Relaxed surfaces of NdNaF4 (P3)

Miller indices refer to the conventional cell with roughly a = 6.1 Å, c = 7.4 Å. A slab's termination, or an adsorbate's site, needn't be the most stable one. Unless it was free, the lattice is the bulk crystal's, which may come from another functional.

A (10-12) slab (48 F, 12 Na and 12 Nd atoms), relaxed in r2SCAN with the first 26 atoms held:
72
Lattice="6.0736 0 0 0 12.8726 0 0 0 27.6395" pbc="T T F"
F 2.38 1.146 11.69
F 5.403 7.586 11.683
Na 0 0.838 11.822
Nd 3.037 7.285 11.837
Nd 3.037 3.354 12.347
F 3.719 9.535 12.393
Nd 0 9.849 12.431
F 0.68 3.255 12.577
F 2.143 5.501 13.154
F 5.167 11.933 13.161
F 1.381 8.157 13.365
Na 0 6.309 13.495
Na 3.037 12.731 13.475
F 4.4 1.849 13.569
F 4.601 4.552 13.823
F 1.564 11.003 13.817
F 4.011 7.191 14.046
F 0.994 0.886 14.248
F 2.366 3.287 14.715
F 5.417 9.72 14.722
Nd 0 2.987 14.868
Na 3.037 9.412 14.853
F 0.682 5.237 15.425
Nd 0 11.928 15.378
Nd 3.037 5.551 15.462
F 3.717 11.829 15.609
F 4.637 0.067 7.828
F 3.571 2.893 7.97
F 0.366 9.454 7.978
F 5.536 5.629 8.607
F 2.317 11.801 8.717
Na 3.406 4.862 8.933
Nd 0.044 11.666 8.904
Nd 3.123 1.225 9.32
F 0.799 0.951 9.352
Nd 5.995 7.677 9.365
F 3.724 7.524 9.563
F 2.149 3.386 10.18
F 5.129 9.848 10.164
Na 0.056 4.067 10.283
F 4.501 12.465 10.44
F 1.407 6.227 10.45
Na 3.036 10.693 10.539
F 1.542 8.883 10.749
F 4.604 2.445 10.765
F 0.968 11.505 11.094
F 4.059 5.209 11.212
F 2.153 7.667 16.127
F 5.205 1.206 16.247
F 4.421 3.899 16.378
Na 6.035 8.32 16.398
F 1.393 10.416 16.696
Na 3.115 2.104 16.767
F 1.624 0.293 16.861
F 4.557 6.658 16.949
F 1.004 2.928 17.017
F 4.189 9.454 17.376
F 2.221 5.49 17.744
F 5.419 11.801 17.749
Na 6.026 4.953 17.759
Nd 3.083 11.608 17.895
Nd 2.923 7.708 18.386
Nd 0.135 1.36 18.538
F 0.673 8.038 18.545
F 3.888 0.771 18.641
F 5.053 3.279 19.003
Na 0.366 10.192 18.988
F 2.626 9.854 19.392
F 1.329 12.304 19.359
Na 3.115 4.172 19.577
F 1.671 2.501 19.652
F 3.62 6.352 19.96

A (10-12) slab (48 F, 12 Na and 12 Nd atoms), relaxed in r2SCAN with the first 27 atoms held:
72
Lattice="6.0736 0 0 0 12.8726 0 0 0 27.5359" pbc="T T F"
F 0.994 0.886 11.564
F 2.366 3.287 12.031
F 5.417 9.72 12.038
Nd 0 2.987 12.185
Na 3.037 9.412 12.169
F 0.682 5.237 12.741
Nd 0 11.928 12.695
Nd 3.037 5.551 12.779
F 3.717 11.829 12.925
F 5.18 1.203 13.501
F 2.13 7.635 13.509
F 4.418 3.858 13.713
Na 3.037 2.011 13.843
Na 0 8.433 13.823
F 1.363 10.423 13.917
F 1.564 0.254 14.171
F 4.6 6.705 14.165
F 0.974 2.893 14.394
F 4.03 9.46 14.596
F 2.38 5.421 15.07
F 5.403 11.862 15.063
Na 0 5.114 15.201
Nd 3.037 11.561 15.216
Nd 3.037 7.629 15.726
F 3.719 0.938 15.773
Nd 0 1.252 15.81
F 0.68 7.531 15.957
Na 5.904 4.434 7.997
F 1.362 5.971 8.072
F 4.697 2.565 8.202
F 1.609 9.058 8.195
F 0.357 11.543 8.311
Na 2.513 11.246 8.375
F 3.935 5.201 8.571
F 5.163 7.705 8.929
F 2.385 1.06 9.103
Na 0.03 0.85 9.247
Nd 2.869 7.295 9.152
Nd 3.089 3.259 9.649
F 3.673 9.719 9.599
Nd 5.977 9.797 9.714
F 0.737 3.232 9.846
F 2.152 5.478 10.545
F 5.074 11.961 10.556
Na 6.007 6.307 10.676
F 1.301 8.13 10.711
F 4.409 1.835 10.956
F 1.539 11.044 11.035
Na 3.032 12.836 10.978
F 4.616 4.519 11.116
F 3.947 7.227 11.345
F 5.091 3.374 16.416
F 2.151 9.789 16.536
F 1.409 12.451 16.765
Na 2.915 4.175 16.854
Na 0.033 10.61 16.903
F 4.419 6.118 17.008
F 4.618 8.836 17.162
F 1.464 2.418 17.316
F 0.903 5.169 17.447
F 4.062 11.438 17.377
F 5.334 1.27 18.11
F 2.312 7.572 18.1
Na 3.115 0.65 18.205
Nd 6.049 7.291 18.27
Nd 5.827 3.524 18.569
F 0.765 9.516 18.828
Nd 3.059 9.833 18.779
F 3.652 3.435 18.861
F 5.825 5.507 19.749
F 4.506 8.372 19.747
F 2.789 11.787 19.732

A (01-11) slab (36 F, 9 Na and 9 Nd atoms), relaxed in r2SCAN with the first 24 atoms held:
54
Lattice="6.0736 0 0 -3.0368 9.0942 0 0 0 29.7057" pbc="T T F"
F 3.719 1.801 11.988
Na 3.037 4.261 12.105
F -2.043 6.687 12.051
F 1.564 0.201 12.677
Na 0 5.917 13.081
F 1.381 2.776 13.364
F 5.403 1.096 13.939
F 2.13 5.605 13.879
Nd 3.037 7.822 13.879
F 0.68 8.053 13.977
Nd 3.037 1.25 14.24
F 4.011 3.46 14.328
F -1.473 6.263 14.808
Na 0 2.911 15.211
F -1.674 9.048 15.381
F 2.143 2.571 16.02
Nd 3.037 4.88 15.965
F 2.38 7.171 16.089
F 4.03 0.635 16.342
F 0.682 4.843 16.279
Na 0 7.303 16.396
F 4.601 3.243 16.967
Na 3.037 8.959 17.371
F -1.656 5.819 17.655
F 1.225 3.845 7.872
F 1.646 6.597 8.515
Na 3.076 3.11 8.772
F 3.94 5.117 9.336
Nd 0.217 4.886 9.514
F 5.136 2.66 9.605
F -0.593 7.18 9.774
F 0.939 0.397 10
Nd 3.195 7.256 9.977
F 1.643 3.227 10.544
Na -0.059 8.981 10.961
F 1.599 5.918 11.124
Nd -0.002 1.894 11.623
F 2.106 8.63 11.609
F -0.613 4.199 11.739
F -0.898 8.602 18.059
Nd 3.038 1.732 18.211
F 0.684 2.019 18.205
F 2.357 4.089 18.345
Nd -0.026 4.265 18.5
F 1.11 6.391 18.743
F 4.545 0.121 19.038
F 4.543 2.89 19.626
Na 3.168 5.823 19.631
Nd -0.114 7.837 20.178
F 2.179 1.009 20.283
F -0.705 5.5 20.347
F -2.344 7.722 20.479
Na -0.198 0.627 20.77
F 1.211 8.468 21.783

A (01-12) slab (48 F, 12 Na and 12 Nd atoms), relaxed in r2SCAN with the first 28 atoms held:
72
Lattice="6.0736 0 0 0 12.8726 0 0 0 27.4467" pbc="T T F"
F 2.366 4.197 11.695
F 5.417 10.641 11.696
Nd 0 4.442 11.927
Na 3.037 10.868 11.942
Na 3.037 6.332 12.289
Nd 0 8.439 12.344
Na 0 12.754 12.31
Nd 3.037 1.944 12.428
F 0.68 2.194 12.443
F 3.719 8.509 12.652
F 5.18 6.281 13.165
F 2.13 12.726 13.167
F 4.4 3.6 13.435
F 1.381 9.888 13.624
F 4.6 0.784 13.823
F 1.564 7.23 13.834
F 0.994 4.563 14.114
F 4.011 10.854 14.305
F 2.38 2.067 14.728
F 5.403 8.495 14.726
Na 0 2.294 14.974
Nd 3.037 8.741 14.958
Na 3.037 4.18 15.341
Na 0 10.631 15.321
Nd 3.037 12.738 15.375
Nd 0 6.242 15.459
F 3.717 6.493 15.474
F 0.682 12.808 15.683
F 1.581 11.749 7.892
F 3.469 2.181 8.042
F 4.813 4.611 8.008
F 0.893 8.867 8.202
Na 5.714 2.475 8.634
F 5.347 0.044 8.739
F 2.376 6.289 8.755
Nd 3.078 0.1 9.047
Na 0.112 6.562 8.963
Na 2.92 8.434 9.21
F 3.846 10.719 9.22
Nd 3.064 4.228 9.323
Nd 0.106 10.585 9.365
F 0.734 4.187 9.649
F 2.127 1.922 10.186
F 5.135 8.43 10.158
F 1.481 12.085 10.558
F 4.587 2.912 10.74
F 4.438 5.599 10.667
F 1.583 9.364 10.843
F 4.009 0.18 11.204
F 0.978 6.551 11.313
F 5.18 4.111 16.178
F 2.143 10.597 16.239
F 1.387 7.905 16.506
F 4.452 1.301 16.708
F 4.603 11.555 16.838
F 1.523 5.044 16.853
F 4.189 8.959 17.154
F 1.124 2.228 17.567
F 5.334 6.343 17.768
F 2.347 12.781 17.908
Nd 6.046 0.126 17.995
Na 2.915 6.262 18.284
Na 3.193 2.083 18.442
Nd 5.998 4.112 18.383
Nd 3.051 10.481 18.412
Na 0.293 8.221 18.451
F 0.756 10.781 18.609
F 3.772 4.171 18.736
F 5.337 1.906 19.304
F 2.403 8.522 19.276
F 4.482 11.919 19.466
F 1.143 5.421 19.64

A (10-10) slab (24 F, 6 Na and 6 Nd atoms), relaxed in r2SCAN with the first 14 atoms held:
36
Lattice="6.0736 0 0 0 7.4187 0 0 0 26.0398" pbc="T T F"
Nd 0 2.736 11.267
Na 0 6.426 11.267
F 4.4 1.018 11.448
F 4.418 4.487 11.435
F 0.994 1.018 12.626
F 0.974 4.487 12.617
Na 3.037 3.529 13.02
Na 3.037 7.213 13.02
F 5.18 2.784 13.483
F 5.167 6.497 13.491
F 1.564 2.784 14.644
F 1.564 6.497 14.629
Nd 0 0.887 14.773
Nd 0 4.699 14.773
F 2.431 6.488 8.072
F 2.43 2.784 8.207
Na 0.345 6.482 8.316
F 4.595 6.484 9.323
F 4.65 2.765 9.372
Nd 3.054 0.929 9.551
Nd 3.052 4.633 9.555
F 0.732 0.902 9.704
F 0.731 4.643 9.712
F 2.356 2.782 10.914
F 2.393 6.495 10.858
F 3.701 1.065 14.852
F 3.707 4.5 14.919
F 5.346 2.784 16.012
F 5.407 6.497 16.106
Nd 3.022 2.756 16.499
F 1.245 1.244 16.822
F 1.277 4.325 16.8
Na 3.404 6.426 17.039
F 4.003 1.236 17.876
F 4.001 4.241 17.917
Na 5.787 2.732 18.127
